Relaxed structures from a DFT study of the reaction H(g) + H* → H2(g) (abstraction by a radical) at a surface Si atom on H-covered Si0.5Ge0.5(001)-2×1, strained to the lattice of Si (−2.0%)

They can include metastable forms and reference structures, such as a clean host or a free molecule. Learned potentials proposed many of the starting structures, and made any amorphous part.

A slab (Ge55H48Si57), relaxed in r2SCAN+rVV10 with the first 64 atoms held:
160
Lattice="15.3748 0 0 0 15.3748 0 0 0 25" pbc="T T F"
H 1.922 0.803 6.033
H 5.766 0.766 6
H 9.609 0.803 6.033
H 13.453 0.766 6
H 1.922 3.04 6.033
H 9.609 3.04 6.033
H 5.766 3.078 6
H 13.453 3.078 6
H 1.922 4.647 6.033
H 5.766 4.647 6.033
H 9.609 4.61 6
H 13.453 4.61 6
H 1.922 6.884 6.033
H 5.766 6.884 6.033
H 9.609 6.921 6
H 13.453 6.921 6
H 1.922 8.453 6
H 5.766 8.453 6
H 9.609 8.453 6
H 13.453 8.491 6.033
H 13.453 10.728 6.033
H 1.922 10.765 6
H 5.766 10.765 6
H 9.609 10.765 6
H 1.922 12.335 6.033
H 5.766 12.335 6.033
H 9.609 12.297 6
H 13.453 12.335 6.033
H 1.922 14.571 6.033
H 5.766 14.571 6.033
H 9.609 14.609 6
H 13.453 14.571 6.033
Si 1.922 1.922 7.018
Ge 5.766 1.922 7.018
Si 9.609 1.922 7.018
Ge 13.453 1.922 7.018
Si 1.922 5.766 7.018
Si 5.766 5.766 7.018
Ge 9.609 5.766 7.018
Ge 13.453 5.766 7.018
Ge 1.922 9.609 7.018
Ge 5.766 9.609 7.018
Ge 9.609 9.609 7.018
Si 13.453 9.609 7.018
Si 1.922 13.453 7.018
Si 5.766 13.453 7.018
Ge 9.609 13.453 7.018
Si 13.453 13.453 7.018
Si 0 1.922 8.424
Ge 3.844 1.922 8.424
Si 7.687 1.922 8.424
Ge 11.531 1.922 8.424
Ge 0 5.766 8.424
Si 3.844 5.766 8.424
Ge 7.687 5.766 8.424
Ge 11.531 5.766 8.424
Ge 0 9.609 8.424
Si 3.844 9.609 8.424
Si 7.687 9.609 8.424
Si 11.531 9.609 8.424
Ge 0 13.453 8.424
Ge 3.844 13.453 8.424
Si 7.687 13.453 8.424
Si 11.531 13.453 8.424
Si 7.684 0.002 9.784
Si 15.342 0.028 9.811
Ge 7.657 3.818 9.834
Si 11.581 3.842 9.828
Ge 15.318 3.814 9.841
Si 3.867 3.869 9.789
Ge 3.845 7.69 9.816
Ge 7.683 7.714 9.844
Ge 11.55 7.718 9.844
Si 15.37 7.688 9.818
Ge 3.853 11.499 9.837
Si 7.69 11.529 9.781
Si 11.539 11.531 9.778
Si 15.36 11.529 9.82
Ge 3.843 0 9.869
Ge 11.561 15.344 9.859
Si 1.894 7.713 11.143
Si 1.889 11.508 11.143
Si 9.612 11.534 11.104
Si 9.574 15.362 11.15
Si 1.869 0.02 11.153
Ge 1.951 3.823 11.155
Ge 9.643 3.816 11.168
Si 9.616 7.724 11.185
Si 13.491 0.001 11.289
Ge 5.721 3.847 11.308
Si 13.422 3.815 11.298
Ge 5.758 7.699 11.33
Ge 13.499 7.706 11.303
Ge 5.811 11.521 11.291
Ge 13.446 11.54 11.264
Ge 5.807 15.371 11.3
Si 1.927 1.898 12.512
Si 9.598 1.878 12.505
Ge 1.914 5.797 12.517
Ge 9.625 5.792 12.534
Si 1.906 9.611 12.48
Si 9.604 9.644 12.478
Ge 1.901 13.448 12.487
Si 9.586 13.438 12.454
Si 13.444 1.907 12.682
Si 13.488 9.628 12.724
Si 13.488 13.475 12.695
Ge 5.726 1.919 12.793
Ge 13.488 5.736 12.754
Ge 5.766 5.769 12.804
Ge 5.772 9.619 12.817
Ge 5.782 13.442 12.792
Ge 11.449 13.458 13.946
Ge 0.065 1.949 13.999
Si 3.684 1.903 14.044
Ge 11.448 1.924 14
Si 0.103 9.611 13.98
Si 3.682 9.604 14.012
Si 7.848 9.629 14.034
Ge 11.458 9.591 13.986
Si 0.067 13.421 14.009
Si 3.716 13.443 14.029
Si 7.843 13.428 14.022
Ge 7.804 1.893 14.071
Si 0.114 5.777 14.061
Ge 3.728 5.802 14.124
Ge 7.807 5.797 14.132
Ge 11.466 5.774 14.109
Si 0.641 11.514 15.235
Ge 3.083 3.808 15.343
Si 10.885 3.821 15.314
Si 0.651 3.864 15.29
Si 0.668 7.72 15.254
Si 10.842 7.721 15.312
Si 3.07 7.755 15.307
Si 8.447 7.762 15.317
Ge 3.082 11.525 15.282
Si 8.415 11.534 15.267
Ge 10.848 11.536 15.286
Ge 0.638 15.342 15.294
Si 8.404 15.313 15.289
Ge 3.125 15.351 15.312
Ge 10.834 15.357 15.307
Ge 8.458 3.825 15.389
H 0.091 7.761 16.63
H 0.072 11.492 16.614
H 7.85 11.539 16.649
H 0.068 3.832 16.663
H 11.477 3.755 16.681
H 3.594 7.822 16.703
H 7.899 7.817 16.704
H 11.405 7.797 16.692
H 3.639 11.504 16.712
H 11.449 11.565 16.699
H 7.84 15.284 16.67
H 11.44 15.32 16.717
H 0.054 15.358 16.715
H 3.685 15.353 16.741
H 3.643 3.761 16.772
H 7.901 3.792 16.82

A slab (Ge55H47Si57, net moment 1 μB), relaxed in r2SCAN+rVV10 with the first 64 atoms held:
159
Lattice="15.3748 0 0 0 15.3748 0 0 0 25" pbc="T T F"
H 1.922 0.803 6.033
H 5.766 0.766 6
H 9.609 0.803 6.033
H 13.453 0.766 6
H 1.922 3.04 6.033
H 9.609 3.04 6.033
H 5.766 3.078 6
H 13.453 3.078 6
H 1.922 4.647 6.033
H 5.766 4.647 6.033
H 9.609 4.61 6
H 13.453 4.61 6
H 1.922 6.884 6.033
H 5.766 6.884 6.033
H 9.609 6.921 6
H 13.453 6.921 6
H 1.922 8.453 6
H 5.766 8.453 6
H 9.609 8.453 6
H 13.453 8.491 6.033
H 13.453 10.728 6.033
H 1.922 10.765 6
H 5.766 10.765 6
H 9.609 10.765 6
H 1.922 12.335 6.033
H 5.766 12.335 6.033
H 9.609 12.297 6
H 13.453 12.335 6.033
H 1.922 14.571 6.033
H 5.766 14.571 6.033
H 9.609 14.609 6
H 13.453 14.571 6.033
Si 1.922 1.922 7.018
Ge 5.766 1.922 7.018
Si 9.609 1.922 7.018
Ge 13.453 1.922 7.018
Si 1.922 5.766 7.018
Si 5.766 5.766 7.018
Ge 9.609 5.766 7.018
Ge 13.453 5.766 7.018
Ge 1.922 9.609 7.018
Ge 5.766 9.609 7.018
Ge 9.609 9.609 7.018
Si 13.453 9.609 7.018
Si 1.922 13.453 7.018
Si 5.766 13.453 7.018
Ge 9.609 13.453 7.018
Si 13.453 13.453 7.018
Si 0 1.922 8.424
Ge 3.844 1.922 8.424
Si 7.687 1.922 8.424
Ge 11.531 1.922 8.424
Ge 0 5.766 8.424
Si 3.844 5.766 8.424
Ge 7.687 5.766 8.424
Ge 11.531 5.766 8.424
Ge 0 9.609 8.424
Si 3.844 9.609 8.424
Si 7.687 9.609 8.424
Si 11.531 9.609 8.424
Ge 0 13.453 8.424
Ge 3.844 13.453 8.424
Si 7.687 13.453 8.424
Si 11.531 13.453 8.424
Si 7.684 0.002 9.783
Si 15.342 0.028 9.811
Ge 7.657 3.818 9.835
Si 11.581 3.843 9.827
Ge 15.318 3.814 9.841
Si 3.866 3.869 9.788
Ge 3.845 7.69 9.816
Ge 7.683 7.714 9.844
Ge 11.547 7.718 9.846
Si 15.368 7.688 9.819
Ge 3.854 11.499 9.837
Si 7.691 11.529 9.781
Si 11.541 11.531 9.777
Si 15.361 11.529 9.819
Ge 3.843 0 9.868
Ge 11.561 15.344 9.859
Si 1.893 7.713 11.142
Si 1.89 11.508 11.143
Si 9.615 11.535 11.103
Si 9.575 15.362 11.149
Si 1.869 0.02 11.153
Ge 1.951 3.823 11.154
Ge 9.643 3.815 11.17
Si 9.612 7.726 11.191
Si 13.491 0.001 11.289
Ge 5.721 3.845 11.307
Si 13.423 3.815 11.298
Ge 5.758 7.699 11.33
Ge 13.497 7.706 11.305
Ge 5.812 11.521 11.291
Ge 13.447 11.541 11.263
Ge 5.807 15.37 11.3
Si 1.926 1.898 12.512
Si 9.599 1.876 12.504
Ge 1.913 5.797 12.517
Ge 9.628 5.794 12.541
Si 1.906 9.611 12.48
Si 9.605 9.646 12.481
Ge 1.901 13.448 12.486
Si 9.587 13.438 12.452
Si 13.444 1.907 12.682
Si 13.489 9.631 12.724
Si 13.488 13.475 12.694
Ge 5.726 1.918 12.792
Ge 13.488 5.734 12.754
Ge 5.761 5.768 12.801
Ge 5.77 9.618 12.817
Ge 5.782 13.442 12.792
Ge 11.449 13.458 13.946
Ge 0.065 1.949 14
Si 3.684 1.902 14.043
Ge 11.447 1.924 14
Si 0.103 9.611 13.98
Si 3.681 9.604 14.012
Si 7.842 9.629 14.037
Ge 11.46 9.595 13.988
Si 0.067 13.42 14.008
Si 3.717 13.442 14.029
Si 7.844 13.427 14.02
Ge 7.804 1.89 14.069
Si 0.114 5.777 14.061
Ge 3.726 5.802 14.123
Ge 7.795 5.791 14.137
Ge 11.471 5.772 14.115
Si 0.641 11.514 15.235
Ge 3.084 3.807 15.343
Si 10.884 3.818 15.316
Si 0.651 3.864 15.29
Si 0.667 7.72 15.253
Si 10.844 7.722 15.311
Si 3.07 7.754 15.307
Si 8.458 7.757 15.287
Ge 3.082 11.525 15.282
Si 8.414 11.535 15.269
Ge 10.847 11.538 15.288
Ge 0.638 15.342 15.293
Si 8.404 15.311 15.288
Ge 3.125 15.35 15.311
Ge 10.834 15.357 15.306
Ge 8.457 3.819 15.39
H 0.09 7.76 16.629
H 0.071 11.492 16.614
H 7.849 11.546 16.65
H 11.475 3.749 16.684
H 0.068 3.832 16.663
H 3.594 7.82 16.703
H 11.408 7.8 16.69
H 3.639 11.504 16.712
H 11.448 11.569 16.7
H 7.839 15.283 16.668
H 11.441 15.32 16.716
H 0.055 15.357 16.714
H 3.685 15.352 16.74
H 3.644 3.762 16.772
H 7.899 3.785 16.819
